Relaxed crystal structures

AgGaGe2As4 (I-4), relaxed in r2SCAN+rVV10:
{"group": "I-4", "cell": {"a": 5.744, "c": 11.271}, "sites": [["Ag", "2a", 0, 0, 0], ["Ga", "2c", 0, 0.5, 0.25], ["Ge", "2b", 0, 0, 0.5], ["Ge", "2d", 0, 0.5, 0.75], ["As", "8g", 0.2573, 0.2543, 0.125]]}

AgInGe2As4 (I-4), relaxed in r2SCAN+rVV10:
{"group": "I-4", "cell": {"a": 5.896, "c": 11.301}, "sites": [["Ag", "2a", 0, 0, 0], ["In", "2c", 0, 0.5, 0.25], ["Ge", "2b", 0, 0, 0.5], ["Ge", "2d", 0, 0.5, 0.75], ["As", "8g", 0.272, 0.2423, 0.12]]}

AgInGe2As4 (I-4), relaxed in r2SCAN:
{"group": "I-4", "cell": {"a": 5.92, "c": 11.358}, "sites": [["Ag", "2a", 0, 0, 0], ["In", "2c", 0, 0.5, 0.25], ["Ge", "2b", 0, 0, 0.5], ["Ge", "2d", 0, 0.5, 0.75], ["As", "8g", 0.2722, 0.2424, 0.1201]]}

AgTlGe2As4 (I-4), relaxed in r2SCAN+rVV10:
{"group": "I-4", "cell": {"a": 5.952, "c": 11.286}, "sites": [["Ag", "2a", 0, 0, 0], ["Tl", "2c", 0, 0.5, 0.25], ["Ge", "2b", 0, 0, 0.5], ["Ge", "2d", 0, 0.5, 0.75], ["As", "8g", 0.2762, 0.238, 0.118]]}

Ag2HgGeTe4 (P-42c), relaxed in r2SCAN+rVV10:
{"group": "P-42c", "cell": {"a": 6.344, "c": 12.613}, "sites": [["Ge", "2e", 0, 0, 0], ["Ag", "2f", 0.5, 0.5, 0], ["Hg", "2b", 0.5, 0, 0.25], ["Ag", "2d", 0, 0.5, 0.25], ["Te", "8n", 0.2373, 0.2472, 0.1184]]}

LiAg3Hg2Ge2Te8 (P-4), relaxed in r2SCAN+rVV10:
{"group": "P-4", "cell": {"a": 6.307, "c": 12.612}, "sites": [["Li", "1a", 0, 0, 0], ["Ag", "1b", 0, 0, 0.5], ["Ag", "1c", 0.5, 0.5, 0], ["Ag", "1d", 0.5, 0.5, 0.5], ["Hg", "2g", 0, 0.5, 0.2467], ["Ge", "2g", 0, 0.5, 0.7509], ["Te", "4h", 0.2645, 0.2281, 0.123], ["Te", "4h", 0.7658, 0.7333, 0.6261]]}

MgAg2GePo4 (I-4), relaxed in r2SCAN:
{"group": "I-4", "cell": {"a": 6.639, "c": 12.787}, "sites": [["Ag", "2a", 0, 0, 0], ["Ag", "2c", 0, 0.5, 0.25], ["Ge", "2b", 0, 0, 0.5], ["Mg", "2d", 0, 0.5, 0.75], ["Po", "8g", 0.259, 0.2635, 0.122]]}
